Relaxed structures: amorphous Y37Al35Si28 oxynitride with 10% N

A learned potential made each cell by melting and quenching, and DFT then relaxed it at 0 K.

A cell of the glass, with its volume free (Al14N6O55Si11Y14), relaxed in r2SCAN+rVV10:
100
Lattice="10.9071 0 0 0 10.9071 0 0 0 10.9071" pbc="T T T"
O 2.399 2.34 0.331
O 0.541 8.506 0.275
Al 7.234 8.819 0.251
Si 0.999 1.565 0.355
O 8.023 3.33 0.467
Al 6.515 4.247 0.524
O 10.677 2.698 0.583
O 5.306 3 0.682
Y 3.669 7.802 0.848
Y 10.047 10.179 0.911
Al 0.281 6.927 1.046
O 7.783 7.348 0.984
Y 6.529 1.183 1.119
O 8.673 0.914 1.347
Al 3.68 2.89 1.363
O 6.303 9.944 1.357
O 0.852 0.524 1.628
Al 9.205 2.564 1.576
O 1.971 6.497 1.58
O 6.464 5.188 1.957
Si 6.852 6.715 2.127
O 3.44 4.382 2.254
O 5.467 7.59 2.285
O 3.548 9.45 2.47
O 3.944 1.643 2.59
O 10.426 7.061 2.64
Si 2.22 5.311 2.736
O 8.97 9.244 2.697
O 0.829 4.54 2.828
Al 5.289 9.377 2.762
Y 2.237 0.319 3.349
N 9.095 3.255 3.264
O 6.853 1.499 3.364
Si 9.223 7.781 3.392
O 7.806 6.846 3.489
Al 10.847 3.54 3.882
O 0.693 1.9 4.11
Si 8.043 2.315 4.199
O 2.605 6.032 4.166
N 6.007 9.517 4.42
Y 4.793 2.313 4.5
Y 8.109 10.155 4.617
O 5.255 6.056 4.747
Al 5.566 7.821 5.044
O 9.331 8.234 4.965
O 0.88 9.876 5.046
O 3.412 0.868 5.129
N 8.893 1.266 5.27
O 6.996 3.081 5.285
Y 7.16 5.254 5.312
Y 1.832 7.812 5.397
O 3.903 8.251 5.37
Al 3.748 5.492 5.47
Al 10.629 1.827 5.589
O 3.617 3.769 5.701
N 10.745 3.709 5.782
O 8.984 5.968 6.116
O 0.611 6.323 6.162
O 6.789 7.418 6.32
Y 4.326 10.201 6.271
Si 10.414 5.208 6.489
Al 8.546 7.773 6.558
Si 0.889 10.272 6.635
O 8.187 9.657 6.88
N 0.613 0.998 6.978
O 3.383 6.355 7.05
O 5.7 1.012 7.093
O 2.281 9.579 7.15
Y 7.789 1.543 7.191
Y 2.125 2.933 7.248
O 6.138 5.078 7.328
O 10.814 9.571 7.784
O 4.958 9.142 8.029
O 10.249 5.224 8.132
O 3.362 1.32 8.196
O 9.175 7.735 8.286
O 7.944 3.397 8.401
Y 5.51 7.049 8.35
Al 9.083 9.632 8.433
O 9.238 0.628 8.531
Si 4.915 1.472 8.493
Si 2.589 6.109 8.515
Si 10.81 1.152 8.592
Si 6.506 4.137 8.567
O 2.205 4.575 8.587
O 0.067 2.746 8.692
O 1.309 7.161 8.73
O 5.375 2.994 8.765
Al 10.498 6.74 8.975
Y 1.628 9.378 9.399
O 3.676 6.657 9.622
Al 4.95 9.741 9.646
O 5.523 0.525 9.725
Y 9.696 3.987 9.854
O 6.479 5.12 9.879
N 0.583 0.46 9.988
O 5.84 8.315 10.246
O 8.517 9.564 10.197
O 3.445 9.528 10.474
O 10.402 6.037 10.627

A cell of the glass, with its volume free (Al13N6O55Si11Y15), relaxed in r2SCAN+rVV10:
100
Lattice="11.0337 0 0 0 11.0337 0 0 0 11.0337" pbc="T T T"
Y 0.352 5.485 0.072
O 4.812 5.736 0.122
O 1.932 9.458 0.323
Si 8.477 6.051 0.46
O 7.785 10.352 0.541
Al 1.166 11.008 0.717
O 0.885 1.795 0.808
O 7.794 4.585 0.811
N 7.248 7.165 0.797
N 8.579 1.852 1.292
Y 3.41 8.032 1.266
O 1.905 5.041 1.423
Y 8.832 8.769 1.536
O 9.689 6.382 1.565
Si 8.306 3.38 1.826
Al 7.664 0.41 1.93
Y 5.959 5.448 2.066
N 5.981 0.476 2.423
O 4.277 3.778 2.387
O 9.779 3.835 2.438
O 0.845 10.789 2.442
Si 3.077 4.859 2.482
O 3.918 6.279 2.641
O 4.729 9.016 2.577
Y 10.575 1.644 2.733
O 7.083 3.588 2.885
O 8.965 10.745 2.902
O 2.089 8.109 3.199
O 10.244 8.578 3.286
Al 0.851 9.271 3.348
Si 5.439 10.229 3.357
Y 5.51 2.244 3.603
Y 9.446 5.619 3.773
O 2.343 4.739 3.973
O 7.278 5.989 4.044
O 6.679 9.577 4.361
Al 9.664 10.087 4.377
O 1.117 1.976 4.46
N 4.639 0.045 4.617
Y 3.004 6.876 4.788
O 9.953 0.829 4.976
Al 2.156 3.284 4.95
O 0.476 9.931 4.999
O 9.686 3.663 5.148
O 3.738 2.542 5.236
N 7.035 1.724 5.341
O 4.903 6.021 5.324
Al 8.789 2.113 5.546
Si 6.493 5.889 5.516
Al 0.69 0.609 5.595
O 10.522 6.189 5.638
Al 6.235 0.134 5.711
O 9.044 9.14 5.684
Si 3.875 0.968 5.751
Al 7.359 8.786 5.839
O 2.448 0.36 6.193
Al 10.776 4.544 6.232
O 1.447 4.1 6.355
O 7.124 7.15 6.358
O 6.959 4.658 6.495
Y 10.921 8.227 6.619
O 2.05 7.607 6.659
O 6.541 9.891 6.907
O 4.99 0.92 6.96
O 8.905 2.054 7.287
O 0.568 0.529 7.444
Y 6.404 2.665 7.626
O 10.159 4.387 7.868
Si 2.234 0.583 7.995
O 2.869 2.059 7.977
Y 8.155 5.785 8.125
O 9.276 7.741 8.055
Y 2.682 4.092 8.229
O 3.199 10.336 8.402
Si 9.433 3.028 8.462
Y 2.691 8.15 8.735
O 0.604 9.263 8.695
O 3.541 6.086 8.846
Y 5.455 10.347 8.76
O 9.176 10.377 8.76
O 4.895 3.975 8.866
O 8.003 3.568 9.035
Al 10.846 11.011 9
O 6.455 1.088 9.211
O 6.254 6.297 9.166
Si 8.827 8.833 9.175
O 7.218 8.777 9.396
N 10.291 1.993 9.508
Si 4.89 5.454 9.557
O 1.559 0.83 9.673
O 1.316 3.711 9.947
O 9.287 5.763 10.127
Y 8.288 0.948 10.242
Si 0.76 2.215 10.25
O 4.65 8.51 10.222
O 1.263 7.232 10.344
Al 6.221 7.669 10.379
Al 0.415 8.83 10.432
O 9.677 8.373 10.533
O 10.76 10.557 10.829

A cell of the glass, with its volume free (Al14N6O55Si11Y14), relaxed in r2SCAN+rVV10:
100
Lattice="10.706 0 0 0 10.706 0 0 0 10.706" pbc="T T T"
O 6.491 0.651 0.131
O 1.073 5.749 0.083
Si 7.469 7.875 0.411
Y 8.093 2.178 0.642
O 6.499 3.813 0.585
O 2.164 3.258 0.71
Y 4.246 2.64 0.765
Al 2.933 9.986 0.886
Y 0.495 7.867 1.12
O 6.21 8.601 1.129
O 8.874 7.563 1.151
O 10.251 3.305 1.439
Al 1.009 4.45 1.454
O 1.356 10.262 1.63
Al 5.983 10.473 1.6
O 4.306 9.764 1.913
Si 6.322 4.595 1.997
O 6.59 6.194 2.042
O 3.81 6.906 2.049
O 5.474 1.398 2.32
O 4.788 4.215 2.321
O 10.69 5.833 2.304
O 8.659 1.551 2.815
O 7.494 3.979 2.92
Y 8.64 6.03 2.937
Al 10.008 2.625 3.03
Al 3.749 5.436 2.992
O 6.996 10.031 3.011
N 2.087 4.674 3.144
O 1.048 7.899 3.233
Y 5.32 8.246 3.23
Al 0.961 0.017 3.314
O 0.815 1.816 3.399
O 10.057 10.058 3.638
Al 8.424 0.036 3.714
O 3.418 2.061 3.658
Al 1.123 6.185 3.665
Si 4.82 1.304 3.802
Al 2.044 3.017 4.022
O 8.391 7.868 4.192
O 9.786 3.792 4.355
O 4.735 5.92 4.361
O 4.681 10.542 4.473
O 5.806 2.166 4.823
O 1.877 10.347 4.785
O 7.767 5.591 5.014
Y 7.657 3.465 5.093
O 3.681 8.114 5.066
Y 10.553 8.484 5.162
O 8.358 0.602 5.429
Al 3.421 9.805 5.439
N 0.72 6.157 5.458
Si 7.696 7.145 5.503
O 1.408 3.233 5.685
Al 0.109 4.427 5.679
Si 4.577 6.859 5.668
N 6.104 7.581 5.958
Si 5.396 2.207 6.465
O 3.799 2.369 6.554
N 8.861 7.519 6.728
Si 9.176 0.429 6.81
Y 1.738 1.193 6.837
O 3.619 6.118 6.765
N 10.541 10.148 6.775
O 6.179 3.589 6.876
Al 1.859 6.551 6.892
O 9.529 4.549 7.019
O 3.41 10.281 7.144
O 6.007 0.94 7.198
O 9.774 1.91 7.213
Si 8.998 6.093 7.613
N 1.618 8.158 7.65
O 7.454 5.836 7.957
Y 3.345 3.954 8.097
O 1.52 5.298 8.132
Y 6.735 8.034 8.136
Si 0.523 9.348 8.098
O 8.284 10.529 8.092
Al 9.431 3.201 8.312
O 1.936 2.397 8.55
Al 2.942 9.16 8.571
O 1.522 10.463 8.835
O 4.73 8.837 8.939
O 9.922 6.209 8.959
Y 5.144 0.544 9.06
Y 6.343 4.409 9.145
O 4.804 2.702 9.323
O 8.047 3.013 9.283
Si 0.472 5.244 9.372
O 10.199 9.029 9.357
O 10.63 3.716 9.479
Si 8.969 10.11 9.532
O 4.355 5.374 9.552
O 7.798 9.08 9.993
O 6.71 6.834 10.112
O 9.519 0.659 10.38
Y 1.136 1.636 10.355
O 2.597 8.6 10.488
O 3.337 0.719 10.655
Y 4.432 7.19 10.686

A cell of the glass, with its volume free (Al13N6O55Si11Y15), relaxed in r2SCAN+rVV10:
100
Lattice="10.7927 0 0 0 10.7927 0 0 0 10.7927" pbc="T T T"
Y 6.644 7.277 0.092
Si 9.547 5.515 0.177
N 3.292 0.156 0.503
O 8.458 0.377 0.599
O 8.963 6.874 0.783
O 6.167 5.346 0.877
O 2.437 6.312 0.949
N 0.28 0.488 1.033
Al 1.25 4.862 1.031
Si 9.761 10.212 0.95
O 7.251 2.879 1.128
Y 9.431 2.373 1.294
O 10.16 4.485 1.35
Y 6.479 0.929 1.919
Si 3.499 10.262 2.022
O 7.052 8.106 2.075
O 2.816 8.731 2.122
Al 8.77 7.839 2.238
Si 2.83 7.103 2.382
O 5.031 10.056 2.436
O 2.05 4.223 2.5
N 9.579 9.489 2.544
Y 6.04 4.418 2.805
O 4.262 6.482 2.93
O 5.256 2.413 3.041
O 2.789 0.523 3.096
O 8.372 1.321 3.084
Y 0.676 0.224 3.348
N 0.128 2.462 3.395
O 1.675 6.72 3.454
O 9.399 6.757 3.465
Si 1.431 3.379 3.682
O 8.067 4.425 3.818
Y 5.633 8.325 3.81
Al 8.585 10.472 3.806
O 6.969 10.126 4.315
Si 8.419 5.883 4.458
Y 4.113 1.749 4.72
O 7.096 6.797 4.689
Y 9.141 2.595 4.751
O 1.501 9.505 4.789
Y 0.181 7.608 4.884
O 3.656 7.959 4.932
O 9.687 0.396 5.032
N 2.286 3.469 5.13
Y 3.284 5.828 5.098
O 4.263 10.371 5.124
O 5.257 4.577 5.206
Si 3.006 9.343 5.42
O 9.35 5.768 5.796
O 9.33 8.75 5.802
Al 6.123 10.422 5.901
O 5.78 1.359 6.109
O 1.569 6.68 6.286
O 5.792 8.717 6.345
Al 9.304 10.351 6.539
Si 1.827 2.73 6.633
O 8.114 2.93 6.583
O 2.598 1.278 6.665
O 0.212 2.456 6.768
Si 5.608 5.01 6.775
Y 7.653 7.778 6.867
O 2.752 9.33 7.035
O 7.591 10.476 6.989
O 4.474 6.146 7.054
Al 6.646 2.282 7.306
O 7.044 5.65 7.284
O 5.556 3.651 7.691
Y 8.961 4.528 7.716
Si 1.073 6.647 7.837
O 0.267 5.211 7.888
O 2.262 3.583 8.006
O 10.729 7.779 8.091
Y 4.466 8.208 8.091
Al 2.516 10.791 8.055
N 10.026 10.727 8.157
Al 10.75 1.578 8.366
O 4.188 10.6 8.713
O 2.354 6.713 8.829
O 7.18 1.92 8.924
O 6.997 8.394 8.922
Al 10.764 9.253 9.02
O 1.624 1.306 9.104
Al 0.754 4.178 9.227
O 10.215 2.993 9.275
Y 7.708 10.592 9.288
O 1.613 9.707 9.404
Al 3.25 3.338 9.516
O 4.451 2.147 9.936
O 4.188 4.757 9.871
O 8.421 5.015 9.89
Y 6.289 3.729 10.137
Si 4.492 0.507 10.166
Al 3.403 6.282 10.196
O 4.586 7.541 10.169
O 0.268 5.64 10.332
O 9.759 9.18 10.482
Al 1.614 0.262 10.612
O 1.846 3.722 10.563
O 5.948 0.071 10.676

A cell of the glass, with its volume free (Al14N6O55Si11Y14), relaxed in r2SCAN+rVV10:
100
Lattice="10.8395 0 0 0 10.8395 0 0 0 10.8395" pbc="T T T"
O 2.221 6.641 0.076
Al 4.555 2.225 0.321
O 8.958 9.84 0.285
Y 6 5.453 0.381
O 6.103 3.22 0.579
O 0.623 3.658 0.642
Y 3.774 8.2 0.668
Al 8.737 0.683 0.786
O 1.789 0.955 0.853
O 6.535 9.323 1.053
Si 10.114 4.426 1.166
N 4.498 0.699 1.371
O 10.528 7.828 1.384
Y 0.406 9.914 1.443
O 8.8 3.566 1.509
Y 2.337 5.118 1.635
O 7.299 1.097 1.692
O 3.564 3.145 1.657
O 4.394 5.815 1.702
Si 2.967 0.439 1.908
Al 7.206 2.86 1.931
Y 8.377 8.096 2.022
Al 5.95 10.701 2.042
O 9.977 0.833 2.057
O 2.495 9.734 2.106
O 7.31 6.195 2.165
O 10.577 5.279 2.462
O 4.589 8.401 2.69
O 1.996 6.76 2.917
Al 0.271 7.084 2.946
Si 3.249 2.797 3.215
O 2.624 1.263 3.339
Y 5.481 6.655 3.342
O 6.768 3.688 3.389
O 8.834 9.638 3.491
Al 9.375 0.463 3.682
O 2.231 3.969 3.684
O 0.592 8.77 3.765
O 5.99 10.732 3.78
O 9.569 7.173 3.866
Y 8.52 5.229 3.99
Y 2.792 8.449 4.134
O 8.111 1.328 4.45
O 4.376 2.814 4.364
Al 9.9 8.815 4.723
O 7.134 6.552 4.925
O 10.438 0.033 5.034
Si 6.835 0.494 4.998
Al 6.275 3.262 5.055
O 4.575 7.107 5.326
O 3.78 9.93 5.349
Y 3.131 4.719 5.598
O 7.928 3.819 5.726
O 1.999 6.703 5.715
O 6.012 1.65 5.85
O 5.345 4.567 5.837
Y 3.611 1.16 5.854
O 10.622 2.502 6.091
Al 5.939 6.155 6.078
O 7.119 10.108 6.054
Si 10.794 0.892 6.393
O 9.882 5.481 6.435
N 9.445 8.44 6.514
Al 9.436 3.71 6.605
Y 5.075 8.954 6.686
O 1.499 0.512 6.829
O 3.108 3.04 7.023
Si 9.983 6.969 7.14
Si 2.241 6.993 7.284
Al 8.371 9.875 7.324
N 9.612 0.433 7.631
O 4.446 0.076 7.713
O 5.776 6.833 7.66
O 2.942 8.415 7.657
O 0.688 7.079 7.869
N 3.154 5.708 7.977
O 9.11 3.083 8.237
Al 3.475 3.8 8.547
O 9.29 6.842 8.644
Si 4.726 6.03 8.682
Y 2.302 10.291 8.656
Si 9.704 1.639 8.836
N 6.86 9.858 8.771
Y 6.913 3.007 9.107
N 5.124 4.413 9.08
Si 5.354 10.703 9.1
O 0.387 1.698 9.413
O 5.489 1.391 9.704
O 7.624 4.95 9.702
Si 8.598 6.151 9.895
O 4.216 9.837 9.917
O 3.017 2.768 9.983
O 4.901 6.956 10.018
O 8.646 1.546 10.099
Y 0.487 7.359 10.151
O 1.212 9.35 10.256
Al 7.441 9.162 10.368
O 7.852 7.406 10.613
Al 1.424 2.319 10.663
O 9.85 5.56 10.796

A cell of the glass, with its volume free (Al14N7O55Si11Y15), relaxed in r2SCAN+rVV10:
102
Lattice="10.9032 0 0 0 10.9032 0 0 0 10.9032" pbc="T T T"
Si 2.974 7.078 0.007
Y 1.799 10.602 0.196
O 1.317 3.91 0.268
Al 8.844 5.987 0.297
O 0.36 8.561 0.348
O 3.938 2.982 0.359
Y 10.226 2.587 0.597
O 4.104 0.154 0.69
Si 5.081 9.779 0.912
O 10.722 0.447 1.045
O 6.385 3.692 0.984
Si 2.576 3.345 1.154
Al 9.074 10.676 1.155
O 7.477 6.55 1.309
O 2.088 6.839 1.333
O 8.255 1.338 1.435
O 10.252 6.27 1.359
Si 0.511 7.426 1.493
Y 5.778 1.692 1.703
Y 5.54 5.561 1.704
O 4.677 8.484 1.812
O 6.358 10.377 1.772
O 1.992 1.981 1.857
O 3.034 4.34 2.354
O 9.472 3.403 2.46
O 9.083 9.555 2.485
O 2.161 10.407 2.536
Y 7.272 8.429 2.78
Si 2.632 0.984 3.017
O 0.616 7.898 3.018
Al 8.559 2.03 3.054
O 4.211 1.181 3.228
Y 9.4 5.344 3.513
Y 0.135 9.949 3.575
O 5.384 6.725 3.67
Y 3.197 8.254 3.652
N 6.892 2.154 3.828
Al 2.076 4.59 3.803
O 9.678 1.094 4.131
O 0.391 4.522 4.052
O 8.46 7.22 4.08
O 1.795 1.461 4.368
O 2.781 6.094 4.471
O 6.736 4.838 4.566
Y 5.615 0.377 4.866
O 1.875 9.296 4.923
Si 7.205 3.307 5.043
O 4.747 9.129 5.035
O 8.808 3.675 5.064
Si 5.915 6.138 5.085
O 7.568 10.172 5.14
Y 10.736 2.703 5.324
N 2.622 3.707 5.415
Al 8.972 0.235 5.587
O 10.223 9.878 5.686
Si 3.164 5.25 5.832
Si 2.577 2.015 5.853
Y 8.707 8.2 6.031
N 3.976 1.199 6.08
O 4.779 5.462 6.118
O 6.529 7.307 6.06
O 6.513 2.856 6.441
Al 5.406 8.631 6.589
O 9.178 1.519 6.779
Y 1.354 9.912 6.838
N 1.281 1.547 6.903
O 9.646 6.496 6.92
O 2.565 6.007 7.1
O 5.718 10.252 7.348
Al 4.297 0.419 7.613
O 8.4 9.278 7.929
O 8.746 4.259 7.966
O 4.705 7.791 8.028
O 0.74 8.155 7.971
Al 6.265 2.758 8.148
Al 9.082 2.54 8.244
Si 9.556 5.603 8.235
Al 1.351 6.596 8.164
O 3.218 10.118 8.248
Si 0.872 1.337 8.597
O 0.279 5.233 8.579
O 4.907 1.69 8.713
Y 4.359 5.625 8.656
O 2.92 3.881 8.814
O 0.27 10.709 8.813
N 10.708 2.586 9.097
O 6.008 4.235 9.117
Y 7.221 10.615 9.085
Al 4.195 9.011 9.177
N 7.593 2.056 9.251
Y 10.009 8.847 9.339
Al 1.188 3.844 9.355
O 9.15 6.591 9.537
Al 3.566 2.422 9.62
O 2.329 6.405 9.597
N 2.107 1.441 9.739
O 5.572 9.46 10.229
Al 7.241 3.586 10.339
O 3.084 8.649 10.508
O 8.572 9.935 10.587
O 8.777 4.288 10.796
O 4.408 6.288 10.894
